Relaxed structures: I-42d ZnCN2(100) on R-3m RbSmO2(10-11)

2 cells of ZnCN2(100) on 4 of RbSmO2(10-11), with [010] along [2-31-1]; the film is strained by +2.9% and −3.5% in the plane and −0.3% along its normal. The learned potential PET-MAD placed the film on the substrate, for up to three pairs of terminations. DFT then relaxed up to 6 Å on each side of the interface, with the rest of the substrate held and the rest of the film rigid, and the same atoms of each slab alone.

The interface (40 C, 80 N, 48 O, 24 Rb, 24 Sm and 40 Zn atoms), relaxed in r2SCAN+rVV10:
256
Lattice="-5.358 -6.5847 0 8.9301 -6.5847 0 0 0 56" pbc="T T F"
Rb -1.782 -8.197 7.525
Rb 5.362 -8.197 7.525
O -0.067 -6.977 9.218
O 7.077 -6.977 9.218
O -3.504 -6.948 9.194
O 3.64 -6.948 9.194
Sm 3.568 -12.582 10.058
Sm 1.782 -5.997 10.058
Sm -1.783 -5.891 10.143
Sm 5.361 -5.891 10.143
O -3.598 -4.587 10.845
O 3.546 -4.587 10.845
O 1.812 -11.194 10.857
O 0.026 -4.609 10.857
Rb 0.012 -8.993 11.197
Rb 3.56 -9.013 11.152
Rb -1.774 -2.408 11.197
Rb 1.773 -2.429 11.152
O -1.788 -6.699 12.144
O 1.791 -6.727 12.101
O 5.356 -6.699 12.144
O 0.005 -0.143 12.101
Sm -3.582 -5.42 12.96
Sm 0.008 -5.422 12.965
Sm 3.562 -5.42 12.96
Sm 7.152 -5.422 12.965
O 3.571 -10.783 13.789
O -1.787 -4.194 13.783
O 1.785 -4.199 13.789
O 5.357 -4.194 13.783
Rb -1.786 -8.523 14.37
Rb 1.786 -8.523 14.37
Rb 5.358 -8.523 14.37
Rb 0 -1.938 14.37
O -3.572 -6.314 15.064
O 0 -6.314 15.064
O 3.572 -6.314 15.064
O 7.144 -6.314 15.064
Sm 3.572 -11.573 15.898
Sm -1.786 -4.988 15.898
Sm 1.786 -4.988 15.898
Sm 5.358 -4.988 15.898
O 1.786 -10.247 16.732
O 5.358 -10.247 16.732
O 0 -3.662 16.732
O 3.572 -3.662 16.732
Rb 0 -8.038 17.425
Rb 3.572 -8.038 17.425
Rb 7.144 -8.038 17.425
Rb 1.786 -1.453 17.425
O 3.572 -12.414 18.119
O -1.786 -5.829 18.119
O 1.786 -5.829 18.119
O 5.358 -5.829 18.119
Sm 1.786 -11.088 18.953
Sm -3.572 -4.503 18.953
Sm 0 -4.503 18.953
Sm 3.572 -4.503 18.953
O 0 -9.762 19.787
O 3.572 -9.762 19.787
O -1.786 -3.178 19.787
O 1.786 -3.178 19.787
Rb -1.786 -7.554 20.481
Rb 1.786 -7.554 20.481
Rb 5.358 -7.554 20.481
Rb 0 -0.969 20.481
O 3.555 -5.366 21.125
O 7.179 -5.353 21.148
O -3.569 -5.328 21.163
O -0.029 -5.343 21.181
Sm 5.333 -4.095 21.92
Sm 3.612 -10.62 21.956
Sm 1.763 -4.068 21.982
Sm -1.79 -4.039 22.047
O 1.762 -9.29 22.745
O 5.332 -9.278 22.949
O 3.61 -2.771 22.856
O 0.003 -2.745 22.858
Rb 7.197 -7.091 23.711
Rb -3.587 -7.017 23.713
Rb 3.549 -7.072 23.812
Rb -0.061 -7.033 23.963
O 5.358 -4.965 24.092
O 3.613 -11.395 24.209
O 1.786 -4.914 24.157
O -1.889 -4.786 24.269
Sm 1.748 -10.189 24.734
Sm 3.571 -3.626 24.913
Sm 0.09 -3.503 25.016
Sm 5.32 -10.059 25.088
O 1.89 -2.348 25.559
O -1.711 -2.266 25.781
O 3.083 -8.839 25.911
O 0.073 -9.187 26.008
Zn 1.579 -8.279 27.007
Rb -2.14 -8.044 27.623
Rb 6.568 -5.266 27.563
Zn -1.55 -2.859 27.579
N 0.673 -6.582 27.794
C 0.32 -5.413 27.761
N -0.016 -4.225 27.783
N 5.392 -9.809 27.893
C 5.01 -8.612 28.03
N 4.692 -7.461 28.151
N 1.515 -8.968 28.992
N -0.672 -1.733 29.017
N 4.257 -4.715 29.305
N -3.149 -5.902 29.433
Zn 4.984 -10.757 29.633
C 2.299 -9.714 29.555
C 7.57 -7.518 29.637
Zn 0.502 -3.252 29.626
Zn 0.525 -7.405 29.73
C 3.307 -4.06 29.65
C -2.213 -6.466 29.933
Zn 4.87 -6.486 29.862
N 2.398 -3.283 30.014
N 3.055 -10.532 30.077
N 6.868 -6.682 30.196
N -1.305 -7.198 30.372
N 6.028 -9.898 31.186
N 1.553 -6.593 31.23
N -0.553 -4.009 31.173
C -1.73 -3.659 31.226
C 2.718 -6.951 31.338
Zn 2.32 -11.876 31.395
Zn -2.193 -8.646 31.443
N 3.889 -7.298 31.362
Zn 4.969 -8.662 32.287
Zn 0.449 -5.321 32.266
N 3.874 -12.523 32.408
C 0.052 -10.31 32.386
C -4.429 -6.989 32.36
N 6.093 -4.741 32.432
N 1.556 -1.454 32.416
N -0.628 -9.297 32.453
N 3.764 -9.653 33.539
N -0.701 -6.361 33.539
N 6.135 -7.639 33.551
N 1.67 -4.346 33.551
Zn 4.434 -11.457 34.02
C 2.803 -9.045 33.996
Zn -0.031 -8.164 34.02
C 7.099 -8.249 34.002
C -1.662 -5.752 33.996
Zn 5.468 -5.832 34.023
C 2.634 -4.957 34.002
Zn 1.003 -2.54 34.023
N 1.889 -8.384 34.484
N 3.552 -5.617 34.485
N -2.576 -5.092 34.484
N -0.913 -2.324 34.485
N 3.457 -12.244 35.597
C 2.27 -11.935 35.633
N -1.008 -8.951 35.597
C -2.195 -8.643 35.633
N 6.441 -5.045 35.604
N 1.976 -1.752 35.604
Zn 2.716 -7.002 35.739
Zn -1.749 -3.71 35.739
Zn 0.041 -10.287 36.603
Zn -4.424 -6.994 36.603
C 4.951 -8.646 36.736
C 0.486 -5.354 36.736
N 5.684 -9.62 36.805
N 4.22 -7.671 36.804
N 1.219 -6.328 36.805
N -0.245 -4.378 36.804
N 1.224 -9.285 37.883
N -3.241 -5.993 37.883
N 4.211 -4.715 37.871
N -0.254 -1.423 37.871
C 2.188 -9.895 38.334
C 7.714 -7.398 38.329
C -2.277 -6.603 38.334
C 3.249 -4.106 38.329
Zn 5.022 -10.771 38.355
Zn 0.557 -7.479 38.355
Zn 4.881 -6.518 38.352
Zn 0.416 -3.226 38.352
N 3.106 -10.555 38.818
N -1.36 -7.263 38.818
N 6.8 -6.738 38.817
N 2.335 -3.445 38.817
N 5.995 -9.983 39.937
N 3.903 -7.305 39.929
N 1.53 -6.691 39.937
N -0.562 -4.013 39.929
C 2.717 -6.997 39.965
C -1.748 -3.704 39.965
Zn 2.269 -11.941 40.072
Zn -2.196 -8.648 40.072
Zn 4.953 -8.64 40.935
Zn 0.488 -5.348 40.935
N 3.774 -12.609 41.137
C 0.039 -10.292 41.069
N -0.691 -9.317 41.137
C -4.426 -7 41.069
N 6.13 -4.682 41.138
N 1.665 -1.389 41.138
N 3.764 -9.653 42.204
N 6.135 -7.639 42.216
N -0.701 -6.361 42.204
N 1.67 -4.346 42.216
Zn 4.434 -11.457 42.684
C 2.803 -9.045 42.661
Zn -0.031 -8.164 42.684
C 7.099 -8.249 42.666
C -1.662 -5.752 42.661
Zn 5.468 -5.832 42.688
C 2.634 -4.957 42.666
Zn 1.003 -2.54 42.688
N 1.889 -8.384 43.149
N 3.552 -5.617 43.15
N -2.576 -5.092 43.149
N -0.913 -2.324 43.15
N 3.47 -12.191 44.305
C 2.273 -11.935 44.337
N -0.995 -8.899 44.305
C -2.192 -8.643 44.337
N 6.433 -5.095 44.309
N 1.968 -1.803 44.309
Zn 2.716 -7 44.363
Zn -1.749 -3.708 44.363
Zn 0.044 -10.286 45.294
C 4.948 -8.648 45.33
Zn -4.421 -6.994 45.294
C 0.483 -5.355 45.33
N 5.628 -9.66 45.383
N 4.271 -7.633 45.382
N 1.163 -6.368 45.383
N -0.194 -4.341 45.382
N 1.304 -9.358 46.518
N -3.161 -6.066 46.518
N 4.13 -4.637 46.505
N -0.335 -1.345 46.505
Zn 5.048 -10.919 46.901
Zn 0.583 -7.627 46.901
Zn 4.857 -6.367 46.883
Zn 0.392 -3.074 46.883
C 2.387 -9.695 46.996
C 7.515 -7.593 46.986
C -2.078 -6.403 46.996
C 3.05 -4.301 46.986
N 3.447 -9.994 47.499
N 6.456 -7.293 47.495
N -1.018 -6.701 47.499
N 1.991 -4 47.495
Zn 4.97 -8.631 48.535
Zn 0.505 -5.339 48.535
N 3.941 -7.059 48.683
C 2.725 -6.992 48.707
N 1.508 -6.926 48.686
N -0.524 -3.766 48.683
C -1.74 -3.7 48.707
N -2.957 -3.634 48.686

The strained slab of I-42d ZnCN2(100) alone (40 C, 80 N and 40 Zn atoms), relaxed in r2SCAN+rVV10:
160
Lattice="-5.358 -6.5847 0 8.9301 -6.5847 0 0 0 34.56" pbc="T T F"
N 5.368 -9.831 6.947
C 4.876 -8.725 6.905
Zn 2.485 -7.608 6.932
N 4.356 -7.608 6.911
C 0.488 -5.528 6.899
N 0.073 -4.384 6.909
N 0.868 -6.686 6.955
Zn -1.746 -3.831 7.119
N 1.632 -9.102 8.021
N -2.661 -5.599 8.02
N -0.872 -2.067 8.027
N 4.077 -4.87 8.201
C 2.331 -9.949 8.554
C 7.42 -7.778 8.578
C -2.057 -6.483 8.598
Zn 4.898 -6.521 8.634
Zn 4.928 -10.944 8.733
C 3.191 -4.214 8.666
Zn 0.502 -3.309 8.687
Zn 0.415 -7.721 8.776
N 3.032 -10.81 9.07
N 6.752 -6.892 9.11
N -1.433 -7.374 9.166
N 2.323 -3.47 9.17
N 3.861 -7.449 10.157
C 2.685 -7.123 10.24
N 1.499 -6.81 10.218
N -0.602 -4.133 10.239
Zn 2.188 -12.132 10.339
N 5.96 -10.097 10.254
C -1.783 -3.823 10.304
Zn -2.244 -8.733 10.392
Zn 4.912 -8.737 11.224
Zn 0.46 -5.465 11.225
C 0.013 -10.4 11.306
N -0.615 -9.35 11.349
C -4.475 -7.092 11.34
N 3.792 -12.648 11.368
N 6.005 -4.861 11.363
N 1.548 -1.53 11.412
N 3.721 -9.758 12.49
N 6.092 -7.743 12.502
N -0.744 -6.465 12.49
N 1.627 -4.451 12.502
C 2.76 -9.149 12.948
C -1.705 -5.856 12.948
Zn 4.391 -11.561 12.971
C 7.056 -8.353 12.953
Zn -0.074 -8.268 12.971
Zn 5.425 -5.936 12.974
C 2.591 -5.061 12.953
Zn 0.96 -2.644 12.974
N 1.845 -8.488 13.436
N 3.509 -5.721 13.437
N -2.619 -5.196 13.436
N -0.956 -2.428 13.437
N 3.414 -12.348 14.548
N -1.051 -9.055 14.548
C 2.227 -12.039 14.584
C -2.238 -8.747 14.584
N 6.398 -5.149 14.556
N 1.933 -1.856 14.556
Zn 2.672 -7.106 14.691
Zn -1.793 -3.814 14.691
Zn -0.002 -10.391 15.554
Zn -4.467 -7.098 15.554
C 4.907 -8.75 15.688
C 0.443 -5.458 15.688
N 5.641 -9.724 15.757
N 4.177 -7.775 15.756
N 1.175 -6.432 15.757
N -0.288 -4.482 15.756
N 1.181 -9.389 16.835
N -3.284 -6.097 16.835
N 4.167 -4.819 16.823
N -0.298 -1.527 16.823
Zn 4.978 -10.875 17.307
C 2.144 -9.999 17.285
Zn 0.513 -7.583 17.307
C 7.671 -7.503 17.28
C -2.321 -6.707 17.285
Zn 4.838 -6.622 17.303
C 3.206 -4.21 17.28
Zn 0.373 -3.33 17.303
N 3.062 -10.659 17.769
N -1.403 -7.367 17.769
N 6.757 -6.842 17.768
N 2.292 -3.55 17.768
N 5.951 -10.087 18.888
N 3.86 -7.409 18.881
C 2.673 -7.101 18.917
N 1.486 -6.795 18.888
N -0.605 -4.117 18.881
C -1.792 -3.808 18.917
Zn 2.226 -12.045 19.023
Zn -2.239 -8.752 19.023
Zn 4.909 -8.745 19.886
Zn 0.444 -5.452 19.886
C -0.004 -10.396 20.02
C -4.469 -7.104 20.02
N 3.731 -12.713 20.088
N -0.734 -9.421 20.088
N 6.087 -4.786 20.089
N 1.622 -1.494 20.089
N 3.721 -9.758 21.155
N 6.092 -7.743 21.167
N -0.744 -6.465 21.155
N 1.627 -4.451 21.167
Zn 4.391 -11.561 21.635
C 2.76 -9.149 21.612
C 7.056 -8.353 21.617
Zn -0.074 -8.268 21.635
C -1.705 -5.856 21.612
Zn 5.425 -5.936 21.639
C 2.591 -5.061 21.617
Zn 0.96 -2.644 21.639
N 1.845 -8.488 22.1
N 3.509 -5.721 22.101
N -2.619 -5.196 22.1
N -0.956 -2.428 22.101
N 3.426 -12.295 23.256
C 2.229 -12.04 23.289
N -1.038 -9.003 23.256
C -2.236 -8.747 23.289
Zn 2.673 -7.105 23.314
N 6.39 -5.199 23.26
Zn -1.792 -3.812 23.314
N 1.925 -1.907 23.26
Zn 0 -10.39 24.245
Zn -4.465 -7.098 24.245
N 5.585 -9.764 24.334
C 4.905 -8.752 24.281
N 4.227 -7.737 24.333
N 1.12 -6.472 24.334
C 0.44 -5.459 24.281
N -0.238 -4.445 24.333
N 1.26 -9.462 25.469
N -3.205 -6.17 25.469
N 4.086 -4.741 25.456
N -0.379 -1.449 25.456
Zn 4.814 -6.471 25.835
Zn 0.349 -3.179 25.835
Zn 5.005 -11.024 25.853
C 2.343 -9.8 25.947
Zn 0.54 -7.731 25.853
C 7.472 -7.697 25.938
C -2.122 -6.507 25.947
C 3.007 -4.405 25.938
N 6.413 -7.397 26.446
N 1.948 -4.105 26.446
N 3.404 -10.098 26.45
N -1.061 -6.805 26.45
Zn 4.927 -8.735 27.486
Zn 0.462 -5.443 27.486
N 3.898 -7.163 27.634
N 1.465 -7.03 27.638
N -0.567 -3.87 27.634
N -3 -3.738 27.638
C 2.682 -7.096 27.659
C -1.783 -3.804 27.659

The interface (40 C, 80 N, 48 O, 24 Rb, 24 Sm and 40 Zn atoms), relaxed in r2SCAN+rVV10:
256
Lattice="-5.358 -6.5847 0 8.9301 -6.5847 0 0 0 56" pbc="T T F"
Rb -1.782 -8.197 6.759
Rb 5.362 -8.197 6.759
O -3.504 -6.948 8.428
O 3.64 -6.948 8.428
O -0.067 -6.977 8.452
O 7.077 -6.977 8.452
Sm 3.568 -12.582 9.292
Sm 1.782 -5.997 9.292
Sm -1.783 -5.891 9.377
Sm 5.361 -5.891 9.377
O 1.812 -11.194 10.091
O -3.598 -4.587 10.079
O 0.026 -4.609 10.091
O 3.546 -4.587 10.079
Rb 0.012 -8.993 10.431
Rb 3.56 -9.013 10.386
Rb -1.774 -2.408 10.431
Rb 1.773 -2.429 10.386
O 1.791 -6.727 11.335
O 0.005 -0.143 11.335
O -1.788 -6.699 11.378
O 5.356 -6.699 11.378
Sm -3.582 -5.42 12.194
Sm 0.008 -5.422 12.199
Sm 3.562 -5.42 12.194
Sm 7.152 -5.422 12.199
O 3.571 -10.783 13.023
O -1.787 -4.194 13.017
O 1.785 -4.199 13.023
O 5.357 -4.194 13.017
Rb -1.786 -8.523 13.604
Rb 1.786 -8.523 13.604
Rb 5.358 -8.523 13.604
Rb 0 -1.938 13.604
O -3.572 -6.314 14.298
O 0 -6.314 14.298
O 3.572 -6.314 14.298
O 7.144 -6.314 14.298
Sm 3.572 -11.573 15.132
Sm -1.786 -4.988 15.132
Sm 1.786 -4.988 15.132
Sm 5.358 -4.988 15.132
O 1.786 -10.247 15.966
O 5.358 -10.247 15.966
O 0 -3.662 15.966
O 3.572 -3.662 15.966
Rb 0 -8.038 16.66
Rb 3.572 -8.038 16.66
Rb 7.144 -8.038 16.66
Rb 1.786 -1.453 16.66
O 3.572 -12.414 17.353
O -1.786 -5.829 17.353
O 1.786 -5.829 17.353
O 5.358 -5.829 17.353
Sm 1.786 -11.088 18.187
Sm -3.572 -4.503 18.187
Sm 0 -4.503 18.187
Sm 3.572 -4.503 18.187
O 0 -9.762 19.021
O 3.572 -9.762 19.021
O -1.786 -3.178 19.021
O 1.786 -3.178 19.021
Rb -1.786 -7.554 19.715
Rb 1.786 -7.554 19.715
Rb 5.358 -7.554 19.715
Rb 0 -0.969 19.715
O -3.592 -5.367 20.383
O 0.014 -5.355 20.375
O 3.569 -5.317 20.379
O 7.14 -5.343 20.403
Sm 3.573 -10.652 21.206
Sm -1.797 -4.108 21.198
Sm 1.777 -4.06 21.197
Sm 5.357 -4.04 21.252
O 1.77 -9.32 22.106
O 5.387 -9.332 22.05
O -0.014 -2.712 22.057
O 3.564 -2.732 22.19
Rb 3.526 -7.044 22.683
Rb 7.16 -7.048 22.916
Rb -3.566 -7.067 23.126
O 3.575 -11.462 23.434
Rb 0.003 -7.088 23.43
O -1.804 -4.89 23.389
O 1.744 -4.907 23.37
O 5.359 -4.929 23.416
Sm -0.042 -3.524 24.104
Sm 1.906 -10.093 24.201
Sm 5.353 -10.061 24.169
Sm 3.491 -3.631 24.225
O 3.622 -8.714 24.702
O 1.716 -2.549 25.146
O -1.806 -2.384 25.137
O -0.003 -9.402 25.368
Rb 5.243 -7.016 26.144
N 3.436 -10.683 26.804
N -0.507 -6.725 26.945
Zn 0.067 -8.649 27.04
C 2.777 -9.807 27.311
C -1.487 -6.162 27.311
Rb 0.004 -2.567 27.27
Zn -4.329 -5.369 27.544
N 2.043 -8.905 27.75
N -2.454 -5.476 27.77
N -0.844 -9.466 28.694
N 3.541 -13.009 28.821
C 7.721 -6.014 28.975
C 3.346 -2.556 28.979
N 6.586 -5.643 29.052
N 2.202 -2.269 29.223
Zn 2.49 -7.957 29.302
Zn -2.016 -4.803 29.517
Zn 5.491 -4.193 29.712
C 4.94 -9.085 30.048
Zn 1.076 -0.934 29.984
N 5.571 -10.121 30.132
N 4.289 -8.043 30.077
N 1.2 -6.809 30.145
C 0.528 -5.801 30.057
N -0.154 -4.777 30.106
N 1.354 -9.656 31.058
N -3.001 -6.257 31.066
N 4.295 -5.109 31.152
N -0.158 -1.842 31.31
C 2.237 -10.324 31.579
C -2.147 -6.962 31.612
Zn 4.947 -6.904 31.633
C 3.333 -4.527 31.63
Zn 0.573 -7.964 31.715
C 7.774 -7.843 31.71
Zn 0.521 -3.652 31.667
Zn 4.983 -11.215 31.759
N 3.08 -11.047 32.098
N -1.338 -7.707 32.131
N 2.418 -3.891 32.15
N 6.836 -7.19 32.154
N 3.936 -7.741 33.24
N 1.562 -7.127 33.248
N -0.529 -4.449 33.24
N -2.903 -3.834 33.248
C 2.749 -7.432 33.277
C -1.716 -4.14 33.277
Zn 7.66 -5.792 33.383
Zn 3.195 -2.499 33.383
Zn 4.985 -9.076 34.246
Zn 0.52 -5.784 34.246
N -0.658 -9.753 34.448
N -5.123 -6.46 34.448
N 6.163 -5.118 34.449
C 5.43 -4.144 34.38
N 1.698 -1.825 34.449
C 0.965 -0.851 34.38
N 3.797 -10.089 35.515
N 6.168 -8.075 35.527
N -0.668 -6.797 35.515
N 1.703 -4.782 35.527
Zn 4.467 -11.893 35.995
C 2.836 -9.481 35.972
C 7.132 -8.685 35.977
Zn 0.002 -8.6 35.995
Zn 5.501 -6.268 35.999
C -1.629 -6.188 35.972
C 2.667 -5.393 35.977
Zn 1.036 -2.976 35.999
N 1.922 -8.82 36.46
N 3.585 -6.052 36.461
N -2.543 -5.528 36.46
N -0.88 -2.76 36.461
N 3.49 -12.68 37.573
N -0.975 -9.387 37.573
C 7.661 -5.786 37.609
N 6.474 -5.48 37.58
C 3.196 -2.494 37.609
N 2.009 -2.188 37.58
Zn 2.748 -7.438 37.715
Zn -1.716 -4.145 37.715
Zn 5.432 -4.138 38.578
Zn 0.967 -0.845 38.578
C 4.984 -9.082 38.712
C 0.519 -5.79 38.712
N 5.717 -10.056 38.781
N 4.253 -8.107 38.78
N 1.252 -6.764 38.781
N -0.212 -4.814 38.78
N 4.243 -5.151 39.847
N -0.222 -1.858 39.847
N 1.257 -9.721 39.859
N -3.208 -6.429 39.859
Zn 5.055 -11.207 40.331
C 2.22 -10.331 40.309
Zn 0.59 -7.914 40.331
C 7.747 -7.834 40.304
C -2.245 -7.039 40.309
Zn 4.914 -6.954 40.328
C 3.282 -4.542 40.304
Zn 0.449 -3.662 40.328
N 3.138 -10.991 40.793
N -1.327 -7.699 40.793
N 6.833 -7.174 40.792
N 2.368 -3.881 40.792
N 3.936 -7.741 41.905
C 2.749 -7.432 41.941
N 1.562 -7.127 41.912
N -0.529 -4.449 41.905
C -1.716 -4.14 41.941
N -2.903 -3.834 41.912
Zn 7.66 -5.792 42.047
Zn 3.195 -2.499 42.047
Zn 4.985 -9.076 42.911
Zn 0.52 -5.784 42.911
C 5.43 -4.144 43.044
C 0.965 -0.851 43.044
N -0.658 -9.753 43.113
N -5.123 -6.46 43.113
N 6.163 -5.118 43.113
N 1.698 -1.825 43.113
N 6.224 -8.053 44.101
N 1.759 -4.761 44.101
N 3.78 -10.082 44.18
N -0.685 -6.789 44.18
Zn 4.501 -11.854 44.585
C 7.179 -8.663 44.555
Zn 0.037 -8.562 44.585
C 2.714 -5.371 44.555
C 2.827 -9.485 44.655
Zn 5.521 -6.314 44.655
C -1.638 -6.192 44.655
Zn 1.056 -3.022 44.655
N 3.613 -6.04 45.038
N -0.852 -2.747 45.038
N 1.919 -8.829 45.156
N -2.546 -5.537 45.156
N 3.593 -12.72 46.226
N -0.872 -9.428 46.226
N 6.583 -5.551 46.213
N 2.118 -2.259 46.213
C 7.766 -5.86 46.272
C 3.301 -2.568 46.272
Zn 2.846 -7.363 46.386
Zn -1.619 -4.071 46.386
Zn 0.497 -10.552 47.001
Zn -3.968 -7.259 47.001
N 4.461 -8.079 47.094
N -0.004 -4.787 47.094
C 5.137 -9.04 47.275
C 0.671 -5.748 47.275
N 5.856 -10.041 47.503
N 1.391 -6.749 47.503
N 1.207 -9.793 48.61
N -3.258 -6.501 48.61
Zn 4.981 -11.296 48.671
Zn 0.516 -8.003 48.671
C 2.31 -10.257 48.988
C -2.155 -6.965 48.988
N 3.323 -10.752 49.37
N -1.142 -7.46 49.37

The strained slab of I-42d ZnCN2(100) alone (40 C, 80 N and 40 Zn atoms), relaxed in r2SCAN+rVV10:
160
Lattice="-5.358 -6.5847 0 8.9301 -6.5847 0 0 0 35.84" pbc="T T F"
N 3.653 -10.383 6.644
N -0.81 -7.089 6.647
C 2.828 -9.637 7.072
C -1.637 -6.345 7.075
Zn 4.577 -11.848 7.386
Zn 0.112 -8.556 7.388
N 2.01 -8.788 7.51
N -2.455 -5.497 7.513
N 3.566 -12.956 8.595
N -0.902 -9.662 8.597
C 7.738 -6.009 8.805
C 3.268 -2.721 8.807
N 6.605 -5.68 8.966
N 2.132 -2.403 8.97
Zn 2.549 -7.981 9.161
Zn -1.909 -4.677 9.155
Zn 5.438 -4.35 9.67
Zn 0.973 -1.06 9.669
N 5.594 -10.234 9.938
C 4.955 -9.2 9.871
N 4.298 -8.166 9.931
N 1.128 -6.943 9.94
C 0.489 -5.909 9.874
N -0.169 -4.876 9.938
N 1.336 -9.748 10.905
N -3.134 -6.46 10.911
N 4.229 -5.253 11.035
N -0.234 -1.959 11.039
C 2.226 -10.415 11.42
C -2.24 -7.124 11.423
C 7.73 -7.948 11.494
Zn 4.929 -7.027 11.503
C 3.265 -4.657 11.492
Zn 0.465 -3.734 11.505
Zn 4.979 -11.367 11.552
Zn 0.513 -8.074 11.554
N 3.073 -11.139 11.927
N -1.391 -7.847 11.929
N 6.817 -7.294 11.985
N 2.352 -4.003 11.986
N 3.898 -7.847 13.062
C 2.712 -7.538 13.099
N 1.524 -7.233 13.07
N -0.567 -4.555 13.062
C -1.753 -4.246 13.099
N -2.941 -3.94 13.07
Zn 7.622 -5.898 13.205
Zn 3.157 -2.605 13.205
Zn 4.948 -9.182 14.068
Zn 0.483 -5.89 14.068
C 5.392 -4.25 14.202
C 0.927 -0.957 14.202
N -0.696 -9.859 14.27
N -5.161 -6.566 14.27
N 6.125 -5.224 14.271
N 1.66 -1.931 14.271
N 3.759 -10.195 15.337
N 6.13 -8.181 15.349
N -0.706 -6.903 15.337
N 1.665 -4.888 15.349
Zn 4.429 -11.999 15.817
C 2.798 -9.586 15.794
C 7.094 -8.791 15.799
Zn -0.036 -8.706 15.817
Zn 5.463 -6.374 15.821
C -1.667 -6.294 15.794
C 2.629 -5.499 15.799
Zn 0.998 -3.082 15.821
N 1.884 -8.926 16.282
N 3.547 -6.158 16.283
N -2.581 -5.633 16.282
N -0.918 -2.866 16.283
N 3.452 -12.786 17.395
N -1.013 -9.493 17.395
C 7.623 -5.892 17.431
N 6.436 -5.586 17.402
C 3.158 -2.6 17.431
N 1.971 -2.294 17.402
Zn 2.711 -7.544 17.537
Zn -1.754 -4.251 17.537
Zn 5.394 -4.244 18.401
Zn 0.929 -0.951 18.401
C 4.946 -9.188 18.534
C 0.481 -5.896 18.534
N 5.679 -10.162 18.603
N 4.215 -8.213 18.602
N 1.214 -6.87 18.603
N -0.25 -4.92 18.602
N 1.219 -9.827 19.681
N -3.246 -6.535 19.681
N 4.205 -5.257 19.669
N -0.26 -1.964 19.669
C 2.182 -10.437 20.131
C 7.709 -7.94 20.126
C -2.283 -7.145 20.131
Zn 4.876 -7.06 20.15
C 3.244 -4.648 20.126
Zn 0.411 -3.768 20.15
Zn 5.017 -11.313 20.153
Zn 0.552 -8.02 20.153
N 3.1 -11.097 20.615
N -1.365 -7.805 20.615
N 6.795 -7.28 20.614
N 2.33 -3.987 20.614
N 3.898 -7.847 21.727
N 1.524 -7.233 21.734
N -0.567 -4.555 21.727
N -2.941 -3.94 21.734
C 2.712 -7.538 21.763
C -1.753 -4.246 21.763
Zn 7.622 -5.898 21.869
Zn 3.157 -2.605 21.869
Zn 4.948 -9.182 22.733
Zn 0.483 -5.89 22.733
N -0.696 -9.859 22.934
N -5.161 -6.566 22.934
N 6.125 -5.224 22.935
C 5.392 -4.25 22.866
N 1.66 -1.931 22.935
C 0.927 -0.957 22.866
N 6.186 -8.159 23.923
N 1.721 -4.867 23.923
N 3.742 -10.188 24.002
N -0.723 -6.895 24.002
Zn 4.464 -11.96 24.407
C 7.142 -8.769 24.377
Zn -0.001 -8.668 24.407
C 2.677 -5.477 24.377
C 2.789 -9.591 24.477
Zn 5.484 -6.42 24.477
C -1.676 -6.298 24.477
Zn 1.019 -3.128 24.477
N 3.575 -6.146 24.86
N -0.89 -2.853 24.86
N 1.881 -8.935 24.978
N -2.584 -5.643 24.978
N 3.555 -12.826 26.048
N -0.91 -9.534 26.048
N 6.545 -5.657 26.035
N 2.08 -2.365 26.035
C 7.728 -5.966 26.094
C 3.263 -2.674 26.094
Zn 2.808 -7.469 26.208
Zn -1.657 -4.177 26.208
Zn 0.459 -10.658 26.822
Zn -4.006 -7.365 26.822
N 4.423 -8.185 26.916
N -0.042 -4.893 26.916
C 5.099 -9.146 27.097
C 0.634 -5.854 27.097
N 5.818 -10.147 27.325
N 1.353 -6.855 27.325
N 1.169 -9.899 28.432
N -3.296 -6.607 28.432
Zn 4.943 -11.402 28.493
Zn 0.478 -8.109 28.493
C 2.272 -10.363 28.81
C -2.193 -7.071 28.81
N 3.285 -10.858 29.192
N -1.18 -7.566 29.192
